Relaxed structures: amorphous SiO2/HfO2 with an oxide layer of 50% Ca and 50% Mo

Each slab has the added oxide between SiO2 below and HfO2 above. Learned potentials melted, quenched and relaxed it. DFT then relaxed only its middle, for up to 12 steps.

A slab (Ca4Hf24Mo4O112Si24), relaxed in r2SCAN:
168
Lattice="10.5 0 0 0 10.5 0 0 0 30" pbc="T T F"
O 3.287 2.171 5.439
O 3.533 9.895 5.383
O 1.272 0.677 5.472
O 3.229 7.18 5.733
O 9.991 2.781 5.826
O 2.45 4.68 5.95
Si 2.821 0.724 5.986
O 5.011 3.895 6.127
O 9.232 0.253 6.175
Si 0.002 1.269 6.233
O 7.404 2.807 6.282
Si 3.462 3.5 6.346
Si 3.416 8.642 6.414
Si 2.376 6.126 6.644
Si 8.826 3.444 6.754
O 0.836 6.633 6.806
O 8.62 5.064 6.853
Si 6.089 3.212 7.13
O 1.993 8.897 7.21
O 4.726 8.61 7.347
O 7.237 9.408 7.301
O 6.768 6.92 7.546
Si 8.752 9.887 7.475
O 3.221 0.674 7.592
O 9.786 8.64 7.647
Si 0.744 7.982 7.736
O 0.48 1.343 7.793
O 3.233 3.182 7.945
O 5.498 1.942 7.952
Si 7.53 5.58 7.969
Si 6.188 8.374 7.965
O 6.457 4.384 8.181
O 3.021 6.167 8.159
O 9.069 2.975 8.296
Si 3.953 1.817 8.494
O 8.807 0.345 8.794
Si 9.789 1.639 8.853
O 8.391 5.768 9.293
O 1.182 7.585 9.268
O 6.079 8.59 9.585
Si 2.47 6.599 9.659
O 3.847 1.84 10.08
O 10.345 1.969 10.305
O 3.806 7.37 10.289
O 4.073 9.918 10.58
Si 4.83 8.518 10.662
O 2.143 5.551 10.785
Si 8.402 6.128 10.86
O 8.436 7.667 11.107
Ca 6.085 2.733 11.215
Si 3.611 0.761 11.346
O 7.973 1.612 11.459
O 7.054 5.3 11.46
O 9.641 5.333 11.574
Ca 7.979 9.644 11.614
Si 9.556 1.768 11.716
O 2.125 0.615 11.925
O 10.011 0.273 12.215
O 5.499 8.416 12.15
O 4.686 1.333 12.373
O 2.028 8.467 12.589
O 9.971 2.977 12.723
Ca 2.355 6.095 12.851
Si 9.664 4.557 12.978
Si 6.756 5.047 13.067
Mo 1.051 9.823 13.056
O 5.744 3.823 13.153
Si 6.087 7.984 13.631
O 8.224 4.73 13.722
O 6.085 6.37 13.706
O 7.573 8.613 13.683
O 10.267 8.93 13.832
O 0.343 5.269 13.892
Ca 4.136 2.564 14.142
O 2.487 4.017 14.367
O 1.681 0.169 14.572
O 5.283 8.487 14.949
O 6.913 0.275 15.115
Si 1.169 4.47 15.12
O 3.48 6.628 15.316
O 4.256 0.722 15.449
Hf 8.52 9.25 15.39
O 10.455 3.392 15.507
O 9.804 0.205 15.707
Si 0.883 0.188 16.035
Mo 5.573 10.407 16.214
O 9.645 7.879 16.273
O 1.412 5.293 16.488
Mo 4.462 7.254 16.578
O 8.348 4.954 16.727
O 1.29 9.3 16.799
O 1.268 1.491 16.876
O 8.312 2.131 16.948
O 5.887 6.262 16.93
O 7.182 9.06 16.947
Mo 9.325 3.52 16.951
O 4.514 8.989 17.16
Si 0.093 8.403 17.463
O 5.853 1.004 17.607
O 3.466 6.734 18.191
O 0.232 3.715 18.26
Hf 1.732 5.44 18.449
O 0.689 7.225 18.435
O 9.722 9.381 18.432
Hf 7.232 5.491 18.639
O 3.025 0.431 18.651
Hf 1.823 1.937 18.721
O 2.895 3.682 18.655
O 8.502 7.058 18.721
O 8.336 3.678 18.802
Hf 7.271 8.756 18.94
Hf 7.026 2.018 19.081
O 5.845 4.001 19.077
O 7.817 0.21 19.234
O 6.085 6.836 19.578
O 5.446 9.194 19.742
O 0.226 1.695 19.933
Hf 4.141 0.135 20.2
Hf 4.245 3.581 20.214
O 0.504 5.371 20.18
Hf 4.259 7.341 20.168
Hf 9.676 10.424 20.242
O 5.434 1.779 20.252
Hf 9.696 3.704 20.303
Hf 9.891 7.225 20.269
O 3.373 5.481 20.585
O 2.939 2.012 20.698
O 8.375 5.338 20.67
O 8.312 8.746 20.744
O 0.353 8.903 20.691
O 3.123 8.895 20.73
O 8.285 2.13 20.761
O 4.245 0.173 22.347
O 4.246 3.671 22.348
O 4.247 7.172 22.344
O 9.496 0.164 22.361
O 9.498 3.665 22.364
O 9.498 7.167 22.364
O 1.718 0.168 22.542
O 1.72 3.671 22.546
O 1.717 7.17 22.541
O 6.97 0.177 22.554
O 6.972 3.673 22.552
O 6.974 7.175 22.553
Hf 2.837 1.92 22.828
Hf 8.088 1.923 22.848
Hf 2.836 5.422 22.828
Hf 8.089 5.423 22.848
Hf 2.836 8.92 22.826
Hf 8.088 8.926 22.847
Hf 0.256 0.166 23.941
Hf 5.497 0.175 23.936
Hf 0.257 3.667 23.943
Hf 5.498 3.674 23.935
Hf 0.256 7.168 23.943
Hf 5.498 7.175 23.933
O 4.207 1.927 24.304
O 9.465 1.917 24.317
O 4.205 5.427 24.302
O 9.461 5.416 24.321
O 4.206 8.925 24.3
O 9.461 8.924 24.32
O 1.407 1.917 24.36
O 6.648 1.927 24.37
O 1.404 5.421 24.36
O 6.646 5.425 24.365
O 1.405 8.915 24.36
O 6.645 8.926 24.366

A slab (Ca4Hf24Mo4O112Si24), relaxed in r2SCAN:
168
Lattice="10.5 0 0 0 10.5 0 0 0 29" pbc="T T F"
O 6.418 1.572 5.05
O 6.151 4.342 5.076
O 4.098 6.416 5.051
O 1.29 6.825 5.096
O 8.534 3.008 5.223
O 9.166 7.465 5.196
O 7.341 9.453 5.357
O 0.769 2.7 5.622
Si 6.956 3.012 5.62
O 6.619 6.899 5.627
O 4.811 10.078 5.615
O 10.021 4.987 5.685
Si 5.498 5.743 5.684
Si 6.309 0.128 5.809
Si 10.364 6.546 5.826
Si 2.75 7.057 5.79
Si 7.791 7.989 5.91
Si 9.867 3.431 6.031
O 2.774 8.665 6.021
O 2.642 0.963 6.08
Si 3.431 10.082 6.444
Si 2.055 2.389 6.578
O 3.116 3.634 6.599
O 5.06 5.32 7.19
O 2.64 6.227 7.184
O 6.863 2.955 7.253
O 6.517 0.387 7.394
O 10.346 6.828 7.437
Si 3.524 4.917 7.543
O 8.091 8.083 7.518
O 9.66 3.035 7.605
O 1.585 2.335 8.136
O 3.594 10.123 8.05
Si 6.589 1.735 8.28
Si 9.029 7.041 8.357
O 8.13 5.674 8.531
Si 0.205 2.865 8.839
O 5.248 1.933 9.128
O 3.464 4.729 9.136
O 7.826 1.305 9.289
Si 3.238 9.567 9.523
O 0.386 4.292 9.57
O 9.387 7.857 9.65
O 1.674 9.273 9.737
Ca 2.333 6.946 9.796
O 4.061 8.253 9.798
O 10.248 1.76 9.975
Si 7.395 5.526 10.047
O 6.018 4.625 10.053
Si 8.931 0.824 10.382
O 3.434 0.484 10.488
Si 4.441 4.495 10.454
Si 4.621 1.59 10.591
O 6.955 6.902 10.785
O 9.661 9.931 10.791
O 8.585 4.818 10.923
O 0.319 6.477 10.931
Si 10.286 4.929 10.998
O 4.071 3.046 11.066
Si 10.049 8.106 11.13
Ca 1.224 0.329 11.45
O 3.836 5.645 11.409
O 5.685 1.058 11.634
O 8.239 1.236 11.823
O 0.866 8.583 12.096
O 6.896 9.299 12.075
O 0.147 4.038 12.22
Si 7.325 7.711 12.172
O 8.944 7.751 12.263
Si 6.917 0.391 12.426
O 3.491 7.915 12.715
Si 3.56 6.252 12.922
Ca 8.807 3.339 13.137
Si 1.886 7.905 13.188
O 1.936 6.264 13.262
O 6.732 7.037 13.5
O 0.474 1.568 13.638
O 6.671 3.43 13.927
O 6.886 0.59 13.989
O 4.488 5.523 13.966
O 1.686 8.891 14.445
Hf 6.301 5.205 14.752
O 8.467 5.189 14.844
Ca 6.621 8.857 15.141
O 3.347 0.746 15.21
Mo 0.146 1.801 15.341
O 8.829 2.124 15.252
O 0.491 6.47 15.369
O 4.276 8.729 15.353
Hf 6.843 2.047 15.602
Mo 2.889 9.681 15.681
O 0.873 3.281 15.901
Mo 9.468 6.196 16.01
O 8.65 7.722 16.024
O 0.783 0.315 16.08
O 6.244 0.238 16.328
O 6.128 3.912 16.32
O 6.096 6.852 16.345
O 2.556 9.532 17.485
O 9.695 5.203 17.619
O 7.318 2.109 17.747
O 10.057 1.894 17.868
O 2.046 5.242 17.874
O 2.106 1.974 17.983
O 5.014 8.86 18.008
O 10.198 9.171 18.006
O 4.853 2.02 18.13
O 4.741 5.556 18.07
Mo 5.864 7.151 18.129
Hf 0.991 3.671 18.177
Hf 0.866 0.26 18.282
Hf 6.022 0.363 18.293
Hf 6.057 3.801 18.421
O 7.108 5.699 18.595
O 7.367 8.135 18.554
O 7.649 0.174 19.426
Hf 8.733 1.941 19.398
Hf 8.848 5.343 19.542
Hf 3.214 5.52 19.467
Hf 3.448 8.939 19.513
Hf 8.977 8.984 19.469
Hf 3.392 1.975 19.555
O 2.376 7.338 19.634
O 2.279 0.121 19.768
O 7.593 3.608 19.758
O 2.239 3.68 19.841
O 10.116 3.73 19.845
O 4.952 7.228 19.924
O 4.814 0.184 19.967
O 10.104 0.31 19.993
O 4.77 3.74 19.987
O 9.699 7.131 19.977
O 3.651 1.956 21.631
O 8.901 1.956 21.634
O 3.651 5.458 21.631
O 8.901 5.457 21.633
O 3.652 8.956 21.63
O 8.902 8.954 21.632
O 0.929 1.953 21.833
O 6.18 1.955 21.829
O 0.929 5.453 21.831
O 6.18 5.454 21.828
O 0.93 8.954 21.83
O 6.18 8.956 21.827
Hf 5.069 0.206 22.115
Hf 10.319 0.201 22.118
Hf 5.068 3.706 22.114
Hf 10.317 3.702 22.119
Hf 5.067 7.205 22.113
Hf 10.317 7.202 22.118
Hf 2.405 1.953 23.218
Hf 7.654 1.954 23.218
Hf 2.405 5.452 23.218
Hf 7.654 5.454 23.218
Hf 2.406 8.951 23.217
Hf 7.653 8.954 23.217
O 1.26 0.202 23.643
O 3.702 0.204 23.587
O 6.509 0.205 23.64
O 8.951 0.203 23.591
O 1.26 3.703 23.646
O 3.7 3.705 23.586
O 6.509 3.706 23.642
O 8.95 3.706 23.592
O 1.261 7.203 23.643
O 3.701 7.205 23.589
O 6.51 7.205 23.64
O 8.95 7.205 23.593

A slab (Ca4Hf24Mo4O112Si24), relaxed in r2SCAN:
168
Lattice="10.5 0 0 0 10.5 0 0 0 30" pbc="T T F"
O 2.559 4.74 5.387
O 4.433 6.752 5.401
O 5.259 4.156 5.457
O 10.474 4.151 5.724
Si 4.066 5.213 5.835
O 2.59 8.597 5.834
O 5.955 1.586 5.942
O 5.133 9.379 5.897
O 7.864 3.404 6.135
O 10.284 9.016 6.112
Si 4.122 8.143 6.24
Si 6.244 3.152 6.321
Si 1.242 4.993 6.339
O 0.971 6.608 6.37
O 7.634 10.082 6.398
Si 1.165 8.214 6.541
Si 6.064 0.06 6.555
Si 9.262 3.897 6.799
Si 8.955 9.348 7.037
O 3.843 5.244 7.434
O 9.126 5.378 7.441
O 8.441 7.936 7.611
O 4.256 7.725 7.838
O 5.896 3.523 7.867
O 1.379 4.453 7.89
O 9.848 2.943 8.013
O 5.434 0.229 8.055
O 1.408 8.662 8.074
O 6.817 6.023 8.215
Si 8.358 6.497 8.291
O 9.446 10.3 8.251
Si 3.867 6.323 8.628
Si 6.134 4.733 8.928
Si 0.545 3.571 8.988
O 7.401 0.871 9.517
Si 5.88 0.32 9.582
O 2.645 6.709 9.554
Si 1.676 8.079 9.602
Si 8.864 0.247 9.67
O 4.845 5.472 9.65
O 8.583 6.496 9.876
O 1.543 2.754 9.973
O 7.058 4.141 10.122
O 10.367 4.608 10.052
O 0.384 7.296 10.197
O 5.909 9.341 10.232
O 9.653 1.454 10.412
O 5.045 1.332 10.476
Si 9.959 6.068 10.588
O 2.172 9.112 10.663
O 8.886 9.483 10.7
Si 1.755 2.833 11.611
Si 6.75 3.741 11.658
O 5.2 3.342 11.79
Si 5.572 9.1 11.807
O 2.955 1.851 12.02
Si 9.387 1.875 11.952
Ca 4.272 5.597 11.965
Si 4.583 1.523 12.076
O 4.866 7.714 12.066
O 8.032 2.819 12.19
O 2.106 4.327 12.205
O 9.754 5.938 12.188
Si 8.569 9.503 12.287
O 4.501 10.242 12.294
O 0.316 2.495 12.375
O 6.761 5.117 12.595
O 7.012 9.261 12.605
Ca 2.837 8.739 12.679
O 8.948 0.527 12.793
O 9.464 8.42 13.088
O 5.365 1.654 13.488
Si 9.586 6.857 13.529
O 2.972 6.607 13.584
Hf 1.8 5.206 14.011
Si 7.021 5.355 14.183
O 8.242 6.39 14.316
O 0.35 6.55 14.44
Ca 7.193 1.786 14.484
O 2.241 1.498 14.644
O 5.726 6.235 14.847
O 9.512 1.972 14.927
O 3.362 4.125 15.039
O 6.961 4.026 15.054
O 5.78 9.192 15.266
O 0.974 3.88 15.49
Mo 2.32 2.713 15.799
Mo 5.747 7.684 16.015
O 9.682 9.995 15.986
Mo 9.607 1.129 16.421
Ca 5.18 4.224 16.459
O 7.832 1.569 16.895
O 3.838 2.339 16.911
O 7.251 7.443 16.948
O 0.825 1.782 17.002
O 4.255 7.561 16.991
O 5.935 3.281 18.533
O 5.314 5.843 18.545
O 9.521 0.732 18.661
O 9.407 3.206 18.722
O 2.343 3.314 18.727
O 2.564 8.45 18.733
O 9.555 8.513 18.659
O 5.846 0.736 18.773
O 2.451 0.782 18.843
O 9.503 6.045 18.758
O 2.471 6.08 18.75
Hf 7.615 2.044 18.918
Hf 4.13 2.053 18.943
Hf 7.89 7.394 18.924
O 5.797 8.288 18.918
Hf 0.699 2.111 19.081
Hf 0.719 7.308 19.106
Mo 4.131 7.362 19.109
Hf 9.363 4.614 20.197
Hf 2.391 4.661 20.221
Hf 5.879 4.659 20.151
Hf 9.472 9.947 20.201
Hf 2.448 9.945 20.272
Hf 5.929 9.931 20.261
O 4.175 3.555 20.425
O 7.592 3.554 20.415
O 7.726 8.835 20.354
O 0.636 3.592 20.541
O 7.547 6.096 20.514
O 4.149 8.702 20.539
O 0.722 8.786 20.478
O 7.694 0.823 20.632
O 0.657 0.813 20.708
O 4.18 0.766 20.715
O 0.702 6.105 20.693
O 4.15 6.182 20.66
O 9.411 4.947 22.349
O 2.409 4.947 22.35
O 5.91 4.948 22.351
O 2.41 10.196 22.352
O 5.909 10.197 22.352
O 9.412 10.197 22.352
O 2.41 2.222 22.544
O 5.91 2.223 22.546
O 9.408 2.223 22.544
O 2.409 7.474 22.542
O 5.91 7.474 22.545
O 9.409 7.473 22.544
Hf 0.658 1.108 22.834
Hf 4.159 1.107 22.835
Hf 7.659 1.108 22.835
Hf 0.659 6.358 22.832
Hf 4.159 6.359 22.832
Hf 7.659 6.359 22.833
Hf 2.41 3.694 23.933
Hf 5.91 3.694 23.933
Hf 9.41 3.695 23.933
Hf 2.41 8.944 23.934
Hf 5.911 8.944 23.935
Hf 9.411 8.944 23.935
O 0.659 4.988 24.307
O 4.159 4.988 24.307
O 7.662 4.987 24.306
O 0.66 10.238 24.309
O 4.16 10.238 24.31
O 7.66 10.236 24.309
O 0.659 2.547 24.356
O 4.16 2.547 24.359
O 7.659 2.546 24.362
O 0.66 7.796 24.358
O 4.159 7.796 24.359
O 7.66 7.795 24.36

A slab (Ca4Hf24Mo4O112Si24), relaxed in r2SCAN:
168
Lattice="10.5 0 0 0 10.5 0 0 0 30" pbc="T T F"
O 8.712 0.802 5.414
O 0.924 1.578 5.528
O 3.571 0.845 5.581
O 3.072 6.178 5.569
O 9.361 3.34 5.656
O 2.744 3.464 5.669
O 6.132 10.405 5.812
O 8.337 8.736 5.855
Si 9.87 1.815 5.993
O 0.664 5.128 5.977
O 4.128 8.732 6.039
Si 2.43 1.911 6.098
O 8.807 6.131 6.065
Si 2.249 4.91 6.218
Si 7.721 10.218 6.157
Si 4.583 10.281 6.339
Si 9.651 4.77 6.399
Si 3.612 7.319 6.626
Si 8.448 7.494 6.895
O 4.711 6.505 7.504
O 9.931 1.533 7.597
O 7.008 7.413 7.589
O 2.352 7.602 7.635
O 2.51 1.845 7.725
O 2.392 4.998 7.843
O 7.852 10.403 7.77
O 4.439 0.126 7.941
O 9.295 4.494 7.972
O 9.434 7.773 8.173
O 7.606 2.42 8.266
O 6.715 4.896 8.354
Si 6.062 6.389 8.364
Si 8.604 1.15 8.451
Si 3.667 1.329 8.743
Si 7.96 3.932 8.724
Si 2.115 6.365 8.674
O 4.771 2.489 9.119
O 0.681 6.387 9.396
Si 9.977 7.43 9.604
O 5.726 6.903 9.871
O 8.99 1.03 10.017
O 3.128 6.419 9.987
O 3.198 0.661 10.139
O 8.099 4.012 10.343
O 10.474 8.78 10.35
O 5.038 4.564 10.499
O 8.766 6.824 10.494
Si 4.351 3.133 10.55
Si 4.555 6.084 10.634
O 2.756 3.357 10.787
O 0.411 2.384 11.353
Si 9.585 1.49 11.468
Si 3.785 0.767 11.699
O 4.842 2.069 11.67
Si 10.435 9.087 11.932
Si 8.095 3.958 11.962
Si 1.84 2.784 12.053
Si 8.65 6.736 12.105
O 9.872 0.067 12.233
O 8.52 2.432 12.305
O 4.684 6.25 12.274
O 4.457 9.976 12.256
O 2.505 1.355 12.543
O 9.056 5.203 12.487
O 1.408 8.773 12.515
O 6.678 4.395 12.716
O 7.133 7.005 12.668
O 9.502 7.972 12.698
Si 6.069 5.846 13.131
O 1.848 3.866 13.206
Ca 5.392 8.837 13.723
Ca 2.984 5.464 14.021
Si 1.891 8.358 13.993
O 3.376 7.878 14.107
O 0.099 1.609 14.488
O 5.608 6.172 14.628
O 1.043 6.975 14.552
O 1.33 9.566 14.939
O 6.711 10.342 14.913
Mo 0.26 0.393 15.622
O 8.104 2.208 15.704
O 8.916 6.766 15.846
O 9.172 10.252 16.041
O 3.763 4.744 16.092
O 3.63 10.445 16.065
Mo 7.213 0.873 16.234
Mo 0.111 6.691 16.154
Hf 4.834 6.288 16.619
Ca 3.453 2.673 16.795
O 3.166 7.659 16.767
O 5.548 8.418 16.762
O 5.672 1.616 16.902
O 0.595 5.175 16.916
O 1.103 1.168 17.036
O 0.444 8.137 17.087
Mo 3.908 9.225 17.228
Ca 7.688 8.062 17.444
O 6.582 5.783 17.51
O 7.492 0.126 18.006
O 2.457 9.485 18.531
O 1.991 3.121 18.694
O 4.434 6.111 18.706
O 4.81 10.118 18.73
O 4.64 3.016 18.814
O 9.807 6.575 18.828
O 7.173 3.028 18.899
O 9.96 3.05 18.89
O 1.851 6.521 18.984
O 10.228 10.066 18.985
Hf 6.018 1.329 19.052
Hf 0.707 1.431 19.082
Hf 5.953 4.692 19.095
Hf 0.765 4.796 19.135
Hf 0.825 8.242 19.224
O 7.716 8.315 19.768
O 2.262 1.151 20.318
Hf 8.709 10.023 20.332
Hf 3.327 3.008 20.369
Hf 8.595 3.047 20.354
O 7.467 5.021 20.377
Hf 3.38 6.516 20.384
Hf 8.655 6.638 20.427
Hf 3.542 9.871 20.392
O 7.498 1.128 20.486
O 2.204 4.713 20.631
O 2.179 8.323 20.722
O 4.779 1.252 20.793
O 9.996 1.353 20.821
O 4.755 4.723 20.845
O 9.988 4.791 20.805
O 4.69 8.216 20.847
O 10.014 8.277 20.887
O 3.596 3.007 22.489
O 8.851 3.026 22.488
O 3.602 6.497 22.494
O 8.854 6.525 22.487
O 3.595 10.02 22.498
O 8.848 10.014 22.496
O 0.873 3.019 22.69
O 6.125 3.017 22.676
O 0.881 6.519 22.687
O 6.127 6.513 22.678
O 0.874 10.016 22.703
O 6.12 10.018 22.692
Hf 5.004 1.268 22.978
Hf 10.261 1.269 22.981
Hf 5.005 4.763 22.972
Hf 10.261 4.771 22.974
Hf 5.012 8.262 22.976
Hf 10.261 8.266 22.985
Hf 2.345 3.015 24.077
Hf 7.589 3.021 24.069
Hf 2.344 6.511 24.079
Hf 7.595 6.516 24.069
Hf 2.346 10.014 24.086
Hf 7.592 10.018 24.077
O 8.881 1.275 24.443
O 3.634 4.754 24.449
O 8.881 4.775 24.439
O 3.636 8.258 24.443
O 1.194 1.269 24.511
O 3.635 1.268 24.454
O 6.442 1.274 24.502
O 1.191 4.769 24.506
O 6.44 4.767 24.498
O 1.196 8.261 24.516
O 6.445 8.264 24.5
O 8.884 8.267 24.452

A slab (Ca4Hf24Mo4O112Si24), relaxed in r2SCAN:
168
Lattice="10.5 0 0 0 10.5 0 0 0 30" pbc="T T F"
O 4.519 5.859 5.439
O 4.384 8.617 5.54
O 6.736 7.377 5.578
O 4.951 3.143 5.773
O 8.844 5.83 5.916
O 5.227 0.574 5.975
Si 5.155 7.275 5.962
O 8.979 3.137 6.115
O 2.621 10.382 6.228
O 0.638 4.596 6.372
Si 4.517 4.554 6.43
Si 4.161 9.939 6.447
Si 8.043 7.101 6.513
O 8.569 0.456 6.621
Si 9.541 4.578 6.632
O 9.036 8.365 6.575
O 1.422 2.11 6.683
Si 5.426 1.963 6.79
Si 8.461 1.982 7.137
O 3.075 4.313 7.123
Si 1.624 3.633 7.237
Si 1.598 0.597 7.263
O 6.899 2.22 7.356
Si 9.264 9.726 7.411
O 5.689 4.797 7.537
O 0.322 10.137 7.456
O 5.017 7.252 7.588
O 7.51 6.721 8.01
O 4.508 1.939 8.144
O 4.37 9.854 8.086
O 9.303 4.631 8.265
Si 6.006 6.187 8.309
O 9.339 2.092 8.518
O 2.257 0.732 8.742
O 1.1 3.578 8.79
Si 3.866 0.668 8.928
O 8.564 9.489 8.879
Si 10.008 3.449 9.15
O 0.112 7.88 9.638
O 5.83 6.304 9.906
Si 9.167 8.58 10.086
O 4.084 0.549 10.5
O 9.765 3.423 10.724
O 8.02 7.628 10.669
Si 0.849 8.384 11.038
O 2.245 9.143 11.05
Si 6.517 7.184 11.083
O 9.945 9.229 11.439
Si 3.016 0.025 11.647
O 5.724 8.498 11.579
O 1.927 1.027 12.141
O 3.167 5.702 12.07
O 0.847 7.114 12.074
Si 9.84 3.829 12.275
O 6.557 6.238 12.379
O 8.795 5.017 12.493
O 0.847 4.44 12.551
Si 1.636 5.842 12.665
O 4.058 10.095 12.833
O 6.676 3.621 12.967
Si 5.103 8.901 13.046
Si 7.351 5.11 13.204
O 9.724 2.626 13.325
O 3.831 3.027 13.429
Si 3.794 6.144 13.536
O 4.187 7.677 13.565
Ca 1.722 2.371 13.762
Ca 9.493 8.72 13.868
O 8.724 0.187 13.982
O 6.254 9.171 14.148
Mo 5.391 2.985 14.15
O 2.228 6.09 14.199
O 4.849 5.234 14.291
O 5.649 1.333 14.443
Si 9.287 1.526 14.559
O 9.998 6.302 14.603
O 7.418 5.447 14.767
O 1.19 9.138 14.798
O 0.297 1.28 15.18
O 2.804 1.228 15.543
O 8.332 2.32 15.604
O 8.097 7.944 15.612
Si 6.642 8.684 15.685
O 5.677 3.49 15.936
Mo 1.597 10.445 15.941
O 5.521 7.557 16.013
Mo 9.126 6.146 16.11
Hf 5.66 5.668 16.223
Ca 1.847 7.255 16.305
O 3.501 5.559 16.61
Ca 4.84 1.025 16.791
O 9.769 4.545 16.82
O 2.983 9.486 16.841
O 6.526 9.806 16.847
O 10.155 7.142 17.08
Hf 7.589 3.262 17.167
O 7.475 5.375 17.156
O 0.46 10.19 17.289
O 3.75 3.062 17.991
O 6.277 2.218 18.217
Mo 3.499 4.737 18.251
O 5.254 5.338 18.346
O 1.229 2.494 18.515
O 1.693 5.204 18.481
O 1.777 7.851 18.574
O 8.624 0.176 18.716
O 8.784 2.943 18.695
Hf 0.005 3.959 18.804
O 5.241 8.067 18.759
O 8.584 8.224 18.843
Hf 3.426 9.133 18.906
O 4.74 0.186 18.978
Hf 6.9 9.495 18.966
Hf 10.312 9.549 19.135
O 1.956 10.341 19.506
O 10.262 5.661 19.985
Hf 5.369 1.831 20.113
O 3.505 5.569 20.063
Hf 8.55 1.583 20.242
O 7.062 5.675 20.176
Hf 1.629 6.701 20.174
Hf 5.363 6.669 20.203
Hf 1.591 1.633 20.258
Hf 8.608 6.83 20.286
O 6.835 0.389 20.437
O 10.293 0.464 20.534
O 3.453 2.513 20.656
O 10.452 2.999 20.698
O 0.029 8.123 20.667
O 3.366 8.078 20.675
O 6.878 8.181 20.714
O 6.946 2.893 20.771
O 1.681 6.958 22.338
O 5.175 6.953 22.342
O 8.673 6.954 22.339
O 1.685 1.702 22.363
O 5.177 1.699 22.364
O 8.672 1.699 22.365
O 1.682 4.228 22.548
O 1.684 9.485 22.536
O 5.186 9.482 22.539
O 8.682 9.483 22.537
O 5.177 4.226 22.559
O 8.678 4.225 22.554
Hf 10.43 3.113 22.846
Hf 3.433 8.365 22.818
Hf 6.932 8.364 22.821
Hf 10.432 8.368 22.817
Hf 3.429 3.11 22.85
Hf 6.927 3.112 22.852
Hf 1.685 0.444 23.941
Hf 5.184 0.444 23.943
Hf 8.682 0.443 23.942
Hf 1.681 5.706 23.927
Hf 5.177 5.706 23.934
Hf 8.679 5.706 23.929
O 3.431 1.738 24.325
O 6.926 1.74 24.326
O 10.431 1.739 24.316
O 3.427 6.998 24.296
O 6.926 6.998 24.297
O 10.428 6.998 24.288
O 3.426 4.556 24.371
O 6.929 4.558 24.369
O 10.431 4.558 24.363
O 3.435 9.794 24.355
O 6.936 9.795 24.36
O 10.434 9.796 24.355
